Relaxed structures from a DFT study of interstitial O in amorphous In-Ga oxide (In:Ga = 1:2)

They can include metastable forms and reference structures, such as a clean host or a free molecule. Learned potentials proposed many of the starting structures, and made any amorphous part.

A periodic cell (Ga48In24O109), relaxed in r2SCAN:
181
Lattice="13.0232 0 0 0 13.0232 0 0 0 13.0232" pbc="T T T"
In 12.811 0.366 0.002
O 0.426 7.141 0.141
O 1.618 10.036 0.129
Ga 11.322 10.599 0.376
Ga 9.259 8.161 0.518
O 9.585 10.034 0.536
O 9.309 3.357 0.563
O 8.442 6.381 0.643
O 3.036 1.348 0.718
O 0.487 2.227 0.663
O 11.974 4.372 0.709
Ga 2.937 12.538 0.8
Ga 7.481 3.466 0.976
O 8.952 12.539 1.012
In 3.522 4.79 1.167
Ga 0.41 5.62 1.219
In 2.247 8.212 1.216
O 11.107 1.321 1.304
O 6.739 1.802 1.351
In 5.105 10.639 1.418
O 6.907 9.524 1.463
O 1.099 12.693 1.522
In 5.886 7.587 1.673
Ga 8.173 10.907 1.715
Ga 11.941 2.928 2.017
O 5.176 5.618 2.049
O 4.208 8.776 2.036
O 6.604 12.153 2.017
Ga 1.703 1.756 2.119
O 2.117 6.203 2.076
O 11.82 10.832 2.079
O 3.665 11.813 2.298
O 9.418 8.334 2.438
In 10.049 0.042 2.716
O 2.699 3.501 2.672
O 7.68 4.124 2.719
O 1.763 9.287 2.908
Ga 6.735 0.76 2.963
O 12.821 5.223 2.983
In 0.713 11.121 2.964
O 9.985 5.685 3.112
O 0.215 2.292 3.162
O 6.929 6.934 3.364
O 9.037 11.088 3.432
O 2.729 1.042 3.499
O 10.711 2.935 3.5
Ga 6.219 5.051 3.479
Ga 8.756 7.03 3.492
In 10.717 9.598 3.485
Ga 9.277 4.033 3.7
O 8.408 0.942 3.752
Ga 3.898 2.392 3.803
In 1.665 5.056 3.929
O 11.955 7.931 3.936
Ga 11.573 6.168 3.961
Ga 3.558 12.425 4.05
O 5.255 0.888 4.062
O 5.205 3.623 4.097
Ga 3.322 9.207 4.066
O 11.317 0.037 4.372
O 4.449 10.677 4.418
O 1.843 11.794 4.51
O 12.445 10.361 4.571
In 12.217 1.995 4.938
O 4.399 7.888 4.943
Ga 0.245 8.628 5.171
O 3.11 5.3 5.321
O 8.664 7.251 5.321
O 8.787 4.365 5.417
O 6.277 5.396 5.442
O 0.848 6.652 5.403
In 6.417 7.546 5.499
O 2.037 9.005 5.475
O 0.515 3.914 5.585
O 10.104 9.923 5.604
In 8.215 11.007 5.603
Ga 11.357 11.61 5.611
O 3.514 2.571 5.708
In 9.018 1.22 5.751
Ga 4.615 4.433 5.782
O 11.188 5.691 5.76
O 6.704 9.62 5.929
Ga 5.067 11.02 6.102
O 3.798 12.603 6.122
O 0.764 1.331 6.16
In 5.33 1.296 6.268
O 7.308 2.157 6.256
In 2.896 7.202 6.309
O 6.472 12.304 6.254
Ga 1.806 2.792 6.408
Ga 12.889 5.461 6.443
In 1.668 12.522 6.414
O 10.751 2.095 6.47
Ga 9.404 5.963 6.489
O 9.65 12.356 6.464
Ga 7.28 3.992 6.583
O 12.745 11.723 6.794
O 12.373 8.463 6.894
Ga 10.582 8.893 7.075
O 5.44 3.617 7.234
O 4.157 6.021 7.599
O 6.562 7.558 7.669
O 8.417 4.932 7.812
O 9.723 7.418 7.777
O 4.867 10.077 7.758
O 7.841 10.935 7.947
Ga 6.689 9.409 7.979
O 2.087 3.329 8.109
O 2.273 8.3 8.107
O 0.172 5.75 8.204
O 5.52 0.831 8.257
Ga 11.04 1.817 8.254
O 10.497 10.248 8.329
Ga 6.663 12.379 8.346
In 0.307 7.857 8.62
Ga 9.489 11.86 8.618
Ga 12.646 12.043 8.568
O 1.285 12.883 8.62
O 11.126 0.033 8.808
In 3.899 4.21 8.789
Ga 5.428 6.661 8.804
O 12.305 3.048 8.862
Ga 3.573 9.301 8.875
O 8.233 0.253 8.95
Ga 0.812 4.222 9.225
O 9.771 2.591 9.412
O 12.844 10.45 9.509
Ga 8.552 4.572 9.645
O 7.322 9.131 9.72
In 8.965 7.809 9.762
O 4.583 8.013 9.797
O 5.648 11.944 9.946
Ga 5.096 0.872 10.024
O 7.323 3.287 10.021
O 2.326 5.041 9.999
O 5.321 5.285 10.014
Ga 8.162 1.631 10.207
O 4.5 2.712 10.206
O 10.993 8.158 10.232
Ga 11.12 10.019 10.155
O 3.016 10.415 10.238
Ga 1.693 0.536 10.255
Ga 11.248 3.545 10.35
O 7.832 6.183 10.334
O 9.742 11.197 10.498
O 0.633 7.885 10.658
O 3.463 0.307 10.808
O 12.83 4.616 10.892
O 10.001 4.8 10.884
O 1.401 2.259 10.978
Ga 5.813 3.833 11.137
In 1.103 10.363 11.154
Ga 4.392 11.345 11.188
O 6.453 1.269 11.264
Ga 7.179 9.801 11.448
In 1.722 6.228 11.502
O 0.836 12.464 11.461
Ga 4.633 8.053 11.63
O 9.035 0.946 11.76
O 11.62 2.339 11.77
In 3.259 2.328 11.936
Ga 12.134 7.834 11.854
O 8.257 8.341 11.932
O 5.33 9.759 11.899
O 12.132 9.712 12.018
Ga 7.371 6.306 12.136
Ga 9.36 12.111 12.1
Ga 0.289 3.367 12.225
O 7.597 11.431 12.168
O 3.116 7.466 12.443
O 7.002 4.426 12.494
O 11.207 12.211 12.535
O 4.424 3.859 12.583
O 5.816 7.1 12.641
Ga 10.15 1.91 12.832
O 10.799 7.217 12.944
O 4.766 12.192 12.86
In 6.674 0.154 13.001
O 1.593 4.628 13.004
In 10.143 5.227 13.016
O 2.875 10.803 12.975

A periodic cell (Ga48In24O109), relaxed in HSE06:
181
Lattice="13.0232 0 0 0 13.0232 0 0 0 13.0232" pbc="T T T"
In 12.817 0.349 0.035
O 0.44 7.145 0.139
O 1.691 10.024 0.072
Ga 11.337 10.565 0.378
O 9.307 3.364 0.53
Ga 9.28 8.145 0.514
O 9.597 10.018 0.533
O 8.48 6.362 0.625
O 3.009 1.336 0.707
O 0.477 2.212 0.664
O 11.969 4.374 0.729
Ga 2.927 12.531 0.822
Ga 7.493 3.466 0.972
O 8.97 12.517 1.027
In 3.522 4.792 1.172
Ga 0.409 5.626 1.216
In 2.26 8.206 1.201
O 11.089 1.325 1.312
O 6.762 1.794 1.338
In 5.117 10.653 1.42
O 6.903 9.535 1.473
O 1.093 12.649 1.528
In 5.878 7.597 1.675
Ga 8.186 10.894 1.723
Ga 11.924 2.924 2.016
O 5.166 5.633 2.047
O 4.219 8.789 2.004
O 6.619 12.16 2.013
Ga 1.707 1.787 2.12
O 2.124 6.202 2.067
O 11.867 10.713 2.071
O 3.698 11.83 2.304
O 9.425 8.328 2.439
In 10.021 0.06 2.728
O 2.697 3.505 2.669
O 7.679 4.127 2.715
O 1.799 9.304 2.876
Ga 6.732 0.764 2.954
O 12.832 5.264 2.988
In 0.705 11.096 2.982
O 9.976 5.693 3.145
O 0.205 2.302 3.154
O 6.924 6.942 3.353
O 9.048 11.079 3.438
O 2.737 1.048 3.481
O 10.704 2.946 3.501
Ga 6.215 5.06 3.466
Ga 8.747 7.038 3.498
In 10.718 9.589 3.494
Ga 9.27 4.043 3.71
O 8.398 0.95 3.759
Ga 3.902 2.392 3.806
In 1.664 5.071 3.925
Ga 11.567 6.167 3.975
O 11.936 7.929 3.982
O 5.264 0.906 4.066
O 5.194 3.638 4.081
Ga 3.313 9.213 4.066
Ga 3.541 12.425 4.054
O 11.333 0.024 4.337
O 4.426 10.68 4.436
O 1.828 11.807 4.508
O 12.435 10.356 4.586
In 12.212 1.973 4.922
O 4.398 7.905 4.947
Ga 0.222 8.621 5.205
O 3.117 5.314 5.295
O 8.639 7.242 5.325
O 8.775 4.365 5.425
O 6.267 5.406 5.427
O 0.844 6.647 5.432
In 6.409 7.551 5.5
O 2.018 8.984 5.452
O 0.527 3.914 5.572
O 10.104 9.917 5.617
In 8.219 10.992 5.617
Ga 11.346 11.617 5.601
O 3.518 2.576 5.705
In 8.992 1.225 5.757
Ga 4.612 4.436 5.765
O 11.182 5.685 5.771
O 6.709 9.621 5.934
O 0.769 1.343 6.137
Ga 5.061 11.025 6.109
O 3.782 12.612 6.115
In 5.327 1.285 6.265
O 7.293 2.163 6.26
In 2.897 7.204 6.292
O 6.461 12.297 6.267
Ga 1.809 2.799 6.402
Ga 12.884 5.438 6.438
O 9.633 12.363 6.415
In 1.655 12.539 6.406
O 10.744 2.069 6.45
Ga 9.394 5.967 6.495
Ga 7.267 4.001 6.584
O 12.736 11.753 6.782
O 12.376 8.467 6.933
Ga 10.585 8.902 7.097
O 5.432 3.645 7.228
O 4.118 6.023 7.602
O 6.526 7.569 7.667
O 8.412 4.928 7.817
O 9.709 7.431 7.781
O 4.867 10.084 7.762
Ga 6.685 9.413 7.986
O 7.839 10.942 7.953
O 2.092 3.328 8.104
O 2.285 8.317 8.088
Ga 11.026 1.821 8.24
O 0.169 5.719 8.196
O 5.516 0.837 8.252
O 10.501 10.27 8.333
Ga 6.658 12.383 8.347
In 0.352 7.8 8.601
Ga 12.634 12.057 8.555
O 1.269 12.901 8.62
Ga 9.481 11.86 8.651
O 11.11 0.037 8.781
In 3.895 4.208 8.791
Ga 5.386 6.671 8.79
O 12.302 3.031 8.855
Ga 3.572 9.314 8.882
O 8.228 0.252 8.954
Ga 0.815 4.207 9.228
O 9.769 2.586 9.408
O 12.839 10.49 9.524
Ga 8.556 4.565 9.649
O 7.341 9.135 9.721
In 8.96 7.802 9.77
O 4.57 8.019 9.803
O 5.628 11.949 9.935
Ga 5.099 0.873 10.021
O 2.321 5.044 9.993
O 5.324 5.288 9.993
O 7.337 3.286 10.061
Ga 8.161 1.621 10.222
O 4.515 2.72 10.214
Ga 11.127 10.024 10.153
O 3.012 10.428 10.241
Ga 1.693 0.553 10.252
Ga 11.255 3.527 10.345
O 10.957 8.182 10.254
O 7.857 6.174 10.356
O 9.768 11.214 10.512
O 0.604 7.816 10.63
O 3.462 0.329 10.803
O 12.835 4.589 10.887
O 10.019 4.789 10.871
O 1.42 2.272 10.98
Ga 5.806 3.855 11.138
In 1.097 10.421 11.147
Ga 4.399 11.34 11.198
O 6.466 1.239 11.255
In 1.724 6.212 11.508
Ga 7.188 9.793 11.457
O 0.841 12.497 11.473
Ga 4.636 8.049 11.636
O 9.05 0.934 11.767
O 11.622 2.341 11.774
Ga 12.143 7.835 11.841
In 3.272 2.313 11.936
O 8.253 8.335 11.945
O 5.337 9.754 11.882
O 12.163 9.709 12.01
Ga 7.379 6.307 12.148
Ga 9.376 12.103 12.123
Ga 0.297 3.352 12.224
O 7.611 11.426 12.169
O 3.125 7.44 12.437
O 6.971 4.437 12.514
O 4.396 3.863 12.583
O 5.832 7.115 12.648
O 11.223 12.195 12.577
Ga 10.156 1.911 12.829
O 10.819 7.207 12.934
O 4.783 12.193 12.862
In 6.677 0.141 12.995
O 1.578 4.627 13.009
In 10.163 5.219 12.984
O 2.894 10.815 12.97

A periodic cell (Ga48In24O109, charge -1, net moment 1 μB), relaxed in r2SCAN:
181
Lattice="13.0232 0 0 0 13.0232 0 0 0 13.0232" pbc="T T T"
O 1.552 4.519 0.067
O 0.455 7.04 0.096
O 10.076 9.882 0.337
O 9.303 3.37 0.501
Ga 9.407 8.166 0.509
O 0.41 2.152 0.666
O 8.497 6.431 0.677
Ga 11.857 10.409 0.663
Ga 2.722 12.485 0.706
O 2.983 1.286 0.791
O 11.934 4.364 0.783
Ga 7.505 3.508 0.97
In 3.527 4.949 1.035
Ga 0.382 5.559 1.245
In 4.952 10.606 1.2
O 8.887 12.23 1.154
O 6.86 1.802 1.314
In 1.984 8.253 1.302
O 11.013 1.323 1.364
O 0.458 9.761 1.439
O 6.745 9.566 1.594
In 5.83 7.593 1.725
O 0.957 12.812 1.738
Ga 11.911 2.878 2.013
O 6.41 12.226 1.954
O 5.135 5.655 2.123
O 2.044 6.252 2.128
Ga 7.846 10.958 2.1
Ga 1.632 1.658 2.151
O 4.061 8.743 2.155
O 3.329 11.512 2.18
O 9.353 8.437 2.438
O 11.465 11.179 2.401
O 2.759 3.511 2.657
O 7.689 4.158 2.723
In 10.188 12.894 2.691
Ga 6.772 0.818 2.932
O 12.837 5.261 3.053
O 9.934 5.739 3.124
In 0.652 11.11 3.05
O 0.222 2.371 3.194
O 6.888 6.994 3.427
O 2.772 0.981 3.498
Ga 6.217 5.059 3.494
Ga 8.722 7.1 3.491
O 10.729 3.014 3.554
In 10.627 9.646 3.602
O 8.472 0.85 3.675
Ga 3.924 2.369 3.734
Ga 9.268 4.073 3.717
O 8.799 10.997 3.679
In 1.738 5.008 3.883
Ga 11.529 6.156 3.946
O 11.875 7.93 3.905
O 1.769 8.977 3.861
O 5.294 0.872 4.027
Ga 3.605 9.147 3.967
Ga 3.538 12.342 3.953
O 5.288 3.554 4.069
O 4.551 10.708 4.376
O 11.211 0.11 4.556
O 1.887 11.698 4.577
O 12.464 10.346 4.672
In 12.199 2.077 4.968
Ga 0.24 8.594 5.009
O 4.367 7.993 5.188
O 3.201 5.269 5.297
O 8.674 7.269 5.344
O 8.814 4.431 5.443
O 6.266 5.383 5.445
O 1.018 6.836 5.476
O 0.599 4.041 5.604
In 6.456 7.504 5.615
In 9.152 1.135 5.657
O 3.554 2.564 5.671
Ga 4.665 4.297 5.739
O 10.152 9.924 5.708
O 11.25 5.754 5.779
In 8.256 10.971 5.781
Ga 11.411 11.64 5.773
O 6.713 9.58 6.001
O 0.802 1.397 6.079
Ga 5.109 11.043 6.12
O 3.872 12.595 6.09
In 5.422 1.242 6.233
O 7.42 2.118 6.176
O 6.542 12.279 6.312
Ga 1.85 2.84 6.385
Ga 12.966 5.598 6.443
In 2.973 7.038 6.413
In 1.721 12.599 6.405
O 10.762 2.146 6.524
Ga 9.436 5.985 6.524
Ga 7.352 3.936 6.605
O 9.705 12.34 6.609
O 12.458 8.457 6.852
O 12.834 11.742 6.906
O 5.508 3.571 7.223
Ga 10.682 8.89 7.15
O 4.146 6 7.757
O 9.753 7.429 7.811
O 6.459 7.551 7.77
O 2.321 8.533 7.814
O 4.918 10.122 7.794
O 8.442 4.913 7.851
Ga 6.704 9.4 8.032
O 7.912 10.888 8.033
O 2.138 3.283 8.107
O 0.315 5.831 8.195
O 5.657 0.866 8.254
Ga 11.086 1.772 8.289
O 10.619 10.218 8.425
Ga 6.772 12.383 8.39
O 1.494 12.947 8.503
In 0.422 8.001 8.614
Ga 12.864 12.05 8.736
In 3.967 4.15 8.826
Ga 9.624 11.836 8.763
O 11.254 13.021 8.821
O 12.344 3.063 8.859
Ga 3.608 9.339 8.86
Ga 5.356 6.719 8.997
O 8.329 0.192 9.068
Ga 0.85 4.237 9.201
O 9.84 2.494 9.489
O 0.08 10.345 9.529
Ga 8.521 4.623 9.704
In 9.058 7.848 9.837
O 7.313 9.062 9.763
O 5.712 11.971 9.945
Ga 5.168 0.899 10.007
O 2.376 4.976 9.985
O 4.365 8.008 9.965
Ga 1.76 0.689 10.13
O 5.382 5.251 10.065
O 3.04 10.554 10.105
O 4.582 2.713 10.247
O 7.417 3.258 10.177
O 11.12 8.136 10.233
Ga 11.36 10.013 10.245
Ga 8.266 1.573 10.329
Ga 11.27 3.545 10.347
O 7.859 6.243 10.392
O 0.804 7.792 10.631
O 9.966 11.158 10.613
O 3.486 0.364 10.727
O 10.045 4.84 10.826
O 0.165 12.918 10.751
O 12.876 4.599 10.904
O 1.522 2.311 11.041
Ga 4.407 11.376 11.091
Ga 5.855 3.841 11.227
O 6.475 1.213 11.314
In 1.368 10.091 11.342
In 1.745 6.081 11.533
Ga 7.109 9.7 11.486
O 11.606 2.367 11.787
Ga 12.226 7.777 11.825
O 9.001 0.818 11.939
Ga 4.28 8.126 11.889
O 5.298 9.804 11.914
In 3.37 2.225 12.029
O 8.323 8.353 11.971
O 12.392 9.653 11.978
Ga 0.318 3.305 12.229
Ga 7.364 6.444 12.196
O 7.686 11.287 12.169
O 1.536 11.971 12.319
Ga 9.569 11.54 12.426
O 6.994 4.562 12.565
O 2.809 9.22 12.616
O 4.546 3.721 12.698
O 3.346 6.681 12.687
O 5.86 7.368 12.684
Ga 10.155 1.872 12.845
O 11.37 12.026 12.834
O 4.432 12.087 12.816
In 12.896 0.287 12.92
O 10.874 7.146 12.902
In 7.029 0.117 12.97
In 10.141 5.209 12.974

A periodic cell (Ga48In24O109, charge -1, net moment 1 μB), relaxed in HSE06:
181
Lattice="13.0232 0 0 0 13.0232 0 0 0 13.0232" pbc="T T T"
O 1.546 4.517 0.061
O 0.462 7.027 0.076
O 10.12 9.838 0.324
O 9.313 3.387 0.485
Ga 9.428 8.135 0.506
O 0.402 2.143 0.665
O 8.537 6.403 0.655
Ga 11.889 10.375 0.674
Ga 2.696 12.467 0.704
O 2.958 1.268 0.769
O 11.932 4.369 0.806
Ga 7.527 3.526 0.971
In 3.528 4.953 1.023
Ga 0.384 5.557 1.236
In 1.994 8.23 1.224
In 4.949 10.647 1.241
O 8.909 12.194 1.165
O 6.903 1.811 1.307
O 11.006 1.323 1.366
O 0.487 9.737 1.466
O 6.699 9.59 1.641
In 5.784 7.617 1.741
O 0.953 12.796 1.763
O 6.427 12.257 1.937
Ga 11.909 2.878 2.015
O 5.118 5.677 2.122
O 2.05 6.258 2.108
Ga 7.831 10.966 2.123
Ga 1.637 1.65 2.151
O 4.017 8.759 2.157
O 3.324 11.525 2.195
O 9.358 8.432 2.435
O 11.463 11.14 2.407
O 2.767 3.513 2.649
O 7.697 4.173 2.726
In 10.207 12.876 2.683
Ga 6.793 0.841 2.926
O 12.857 5.299 3.055
O 9.936 5.754 3.15
In 0.636 11.083 3.078
O 0.224 2.37 3.187
O 6.884 7.008 3.408
O 2.81 0.991 3.475
Ga 6.218 5.082 3.481
Ga 8.714 7.106 3.492
O 10.735 3.027 3.554
In 10.612 9.636 3.623
O 8.495 0.836 3.665
Ga 3.944 2.382 3.732
Ga 9.277 4.089 3.725
O 8.784 10.977 3.693
In 1.753 5.003 3.858
O 11.864 7.941 3.946
O 5.34 0.923 4.04
Ga 11.536 6.167 3.953
O 1.754 9.021 3.975
Ga 3.582 9.148 3.978
Ga 3.491 12.337 3.968
O 5.284 3.587 4.054
O 4.514 10.714 4.398
O 11.236 0.106 4.523
O 1.836 11.755 4.584
O 12.432 10.351 4.691
In 12.207 2.049 4.951
Ga 0.225 8.603 5.056
O 4.372 7.991 5.178
O 3.201 5.277 5.271
O 8.655 7.259 5.343
O 8.813 4.433 5.45
O 6.265 5.405 5.43
O 1.012 6.845 5.52
In 9.148 1.14 5.641
O 0.623 4.043 5.578
In 6.456 7.512 5.615
O 3.567 2.577 5.661
Ga 4.672 4.316 5.724
O 10.134 9.911 5.723
O 11.251 5.752 5.782
In 8.251 10.966 5.789
Ga 11.398 11.653 5.761
O 6.718 9.58 6.009
O 0.816 1.414 6.07
Ga 5.093 11.057 6.128
O 3.854 12.606 6.085
In 5.436 1.246 6.228
O 7.431 2.119 6.181
O 6.529 12.272 6.32
Ga 1.866 2.853 6.369
Ga 12.97 5.57 6.424
In 2.982 7.036 6.388
In 1.711 12.622 6.426
O 10.771 2.118 6.503
Ga 9.434 5.992 6.526
Ga 7.356 3.938 6.605
O 9.692 12.347 6.554
O 12.46 8.481 6.894
O 12.823 11.774 6.889
O 5.516 3.586 7.204
Ga 10.68 8.906 7.174
O 4.128 5.982 7.738
O 9.749 7.438 7.815
O 6.437 7.561 7.768
O 2.333 8.502 7.817
O 4.914 10.119 7.789
O 8.443 4.913 7.855
Ga 6.705 9.405 8.032
O 7.912 10.9 8.033
O 2.147 3.286 8.094
O 5.652 0.866 8.247
O 0.293 5.787 8.18
Ga 11.073 1.772 8.276
O 10.627 10.246 8.432
Ga 6.772 12.39 8.387
O 1.455 12.956 8.528
In 0.455 7.912 8.587
Ga 12.829 12.054 8.711
O 11.233 0.001 8.812
In 3.966 4.141 8.825
Ga 9.617 11.837 8.802
O 12.343 3.043 8.854
Ga 3.607 9.333 8.854
Ga 5.33 6.711 8.97
O 8.326 0.19 9.079
Ga 0.854 4.215 9.195
O 9.837 2.493 9.481
O 0.07 10.403 9.561
Ga 8.522 4.623 9.707
In 9.055 7.835 9.844
O 7.35 9.073 9.755
O 5.701 11.971 9.931
Ga 5.172 0.894 10.005
O 2.373 4.985 9.963
O 5.389 5.245 10.037
O 4.365 8.001 9.951
O 3.047 10.553 10.09
Ga 1.759 0.68 10.155
O 4.597 2.714 10.247
O 7.427 3.264 10.206
Ga 11.37 10.017 10.25
Ga 8.266 1.577 10.331
Ga 11.277 3.535 10.335
O 11.086 8.16 10.251
O 7.878 6.237 10.419
O 0.768 7.743 10.597
O 9.982 11.16 10.634
O 3.491 0.374 10.726
O 10.061 4.836 10.805
O 0.141 12.975 10.81
O 12.89 4.574 10.892
O 1.548 2.319 11.035
Ga 4.421 11.348 11.088
Ga 5.849 3.856 11.226
O 6.482 1.183 11.31
In 1.372 10.129 11.324
In 1.742 6.062 11.522
Ga 7.122 9.7 11.481
O 11.604 2.389 11.791
Ga 12.231 7.774 11.804
O 9.001 0.85 11.946
Ga 4.288 8.12 11.872
O 5.314 9.787 11.88
In 3.384 2.208 12.029
O 8.309 8.348 11.993
O 12.43 9.637 11.983
Ga 0.335 3.284 12.218
Ga 7.363 6.446 12.217
O 7.705 11.276 12.186
O 1.522 11.989 12.303
Ga 9.593 11.477 12.455
O 6.968 4.569 12.58
O 2.796 9.198 12.556
O 4.522 3.725 12.684
O 3.339 6.677 12.666
O 5.854 7.367 12.711
Ga 10.165 1.889 12.845
O 4.378 12.028 12.815
In 10.168 5.2 12.94
O 10.895 7.128 12.885
O 11.386 11.996 12.864
In 7.104 0.134 12.966
In 12.889 0.269 12.981

A periodic cell (Ga48In24O109, charge -2), relaxed in r2SCAN:
181
Lattice="13.0232 0 0 0 13.0232 0 0 0 13.0232" pbc="T T T"
O 1.526 4.495 0.085
O 0.434 7.013 0.094
O 10.133 9.871 0.3
O 9.269 3.373 0.42
Ga 9.428 8.171 0.5
O 0.358 2.071 0.628
O 8.511 6.43 0.678
Ga 11.908 10.397 0.685
Ga 2.8 12.524 0.747
O 3.005 1.334 0.802
O 11.92 4.343 0.777
Ga 7.494 3.497 0.944
In 3.491 4.945 1.066
In 2.007 8.208 1.145
In 4.995 10.615 1.179
O 8.921 12.199 1.175
O 6.844 1.788 1.294
Ga 0.357 5.546 1.262
O 10.911 1.361 1.414
O 6.746 9.546 1.628
O 0.509 9.709 1.58
O 0.965 12.822 1.718
In 5.787 7.595 1.753
Ga 11.878 2.857 2.011
O 6.449 12.21 1.983
Ga 1.585 1.624 2.125
O 5.115 5.656 2.132
O 2.001 6.273 2.14
Ga 7.872 10.942 2.11
O 3.998 8.764 2.175
O 3.439 11.562 2.178
O 9.389 8.44 2.429
O 11.457 11.139 2.407
O 2.74 3.547 2.666
O 7.691 4.139 2.708
In 10.2 12.885 2.707
Ga 6.775 0.816 2.921
O 12.802 5.234 3.057
O 9.962 5.731 3.138
In 0.547 11.256 3.061
O 0.217 2.389 3.17
O 6.92 6.958 3.398
O 2.752 0.994 3.491
Ga 6.223 5.051 3.486
Ga 8.744 7.087 3.454
O 10.725 3.013 3.579
In 10.656 9.618 3.641
O 8.468 0.85 3.685
Ga 3.89 2.399 3.714
Ga 9.269 4.074 3.719
O 8.828 10.973 3.684
In 1.681 5.008 3.915
Ga 3.582 12.372 3.947
O 5.277 0.879 4.002
Ga 11.545 6.145 4.007
O 11.897 7.918 3.974
Ga 3.708 9.158 4.02
O 5.274 3.562 4.073
O 4.629 10.732 4.369
O 11.367 0.061 4.483
O 1.934 11.643 4.517
O 2.037 8.768 4.657
O 12.5 10.331 4.691
In 12.206 2.055 4.957
O 4.562 7.956 5.129
Ga 0.233 8.575 5.142
O 3.216 5.352 5.209
O 8.714 7.258 5.321
O 8.8 4.414 5.443
O 6.286 5.372 5.447
O 0.892 6.678 5.508
O 0.566 3.939 5.63
In 6.543 7.498 5.628
In 9.084 1.201 5.665
O 3.531 2.593 5.658
Ga 4.625 4.354 5.725
O 10.176 9.925 5.736
O 11.22 5.689 5.819
In 8.274 10.993 5.77
Ga 11.416 11.66 5.784
O 0.806 1.307 6.036
O 6.775 9.589 6.03
Ga 5.129 11.073 6.122
O 3.87 12.598 6.052
In 5.375 1.266 6.212
O 7.35 2.16 6.17
In 2.929 7.185 6.228
O 6.547 12.311 6.311
Ga 1.829 2.745 6.403
In 1.701 12.492 6.377
O 10.741 2.144 6.499
Ga 12.925 5.471 6.509
Ga 9.435 5.965 6.531
O 9.688 12.385 6.476
Ga 7.301 3.979 6.589
O 12.444 8.445 6.911
O 12.813 11.707 6.951
O 5.451 3.621 7.222
Ga 10.668 8.89 7.186
O 4.047 6.065 7.685
O 8.41 4.925 7.847
O 9.736 7.418 7.821
O 6.475 7.562 7.782
O 2.322 8.543 7.818
O 4.93 10.132 7.775
Ga 6.726 9.422 8.03
O 7.928 10.934 8.04
O 2.117 3.253 8.107
O 5.633 0.891 8.228
Ga 11.032 1.754 8.274
O 0.254 5.772 8.252
Ga 6.771 12.42 8.371
O 1.58 12.906 8.432
O 10.55 10.193 8.47
In 0.455 7.958 8.628
O 11.162 12.993 8.706
O 12.311 3.034 8.839
In 3.937 4.183 8.781
Ga 3.602 9.372 8.842
Ga 9.598 11.839 8.829
Ga 12.865 12.118 8.795
Ga 5.277 6.744 8.921
O 8.316 0.227 9.063
Ga 0.832 4.184 9.217
O 9.804 2.503 9.481
O 0.08 10.307 9.509
Ga 8.507 4.642 9.702
In 9.051 7.855 9.849
O 7.334 9.1 9.764
O 4.359 8.038 9.949
O 5.741 11.996 9.93
Ga 5.17 0.945 9.983
O 2.367 4.917 10.007
O 5.356 5.288 10.01
Ga 1.766 0.608 10.102
O 3.081 10.612 10.079
O 4.567 2.747 10.227
O 7.4 3.29 10.193
Ga 11.376 10.026 10.246
Ga 11.249 3.523 10.334
O 11.093 8.166 10.28
Ga 8.245 1.588 10.351
O 7.861 6.252 10.424
O 0.774 7.717 10.633
O 0.156 12.87 10.561
O 3.517 0.371 10.716
O 10.014 11.204 10.654
O 10.056 4.86 10.787
O 12.871 4.551 10.909
O 1.487 2.232 11.062
Ga 4.426 11.447 11.091
Ga 5.817 3.896 11.205
O 6.476 1.236 11.292
In 1.385 10.232 11.297
In 1.721 6.034 11.536
Ga 7.112 9.724 11.489
O 11.569 2.357 11.774
Ga 12.236 7.789 11.822
O 8.986 0.788 11.943
Ga 4.273 8.144 11.862
O 5.299 9.83 11.922
In 3.344 2.244 12.004
O 8.297 8.362 11.995
O 12.473 9.662 12.016
Ga 0.283 3.269 12.243
Ga 7.349 6.465 12.221
O 7.711 11.286 12.194
O 1.751 11.982 12.375
O 2.813 9.247 12.529
Ga 9.608 11.574 12.464
O 6.941 4.588 12.577
In 0.018 0.221 12.674
O 4.486 3.775 12.66
O 3.296 6.718 12.712
O 5.825 7.376 12.703
Ga 10.146 1.839 12.848
O 4.631 12.187 12.817
In 6.923 0.082 12.944
In 10.14 5.204 12.94
O 10.88 7.138 12.891
O 11.433 12.051 12.899
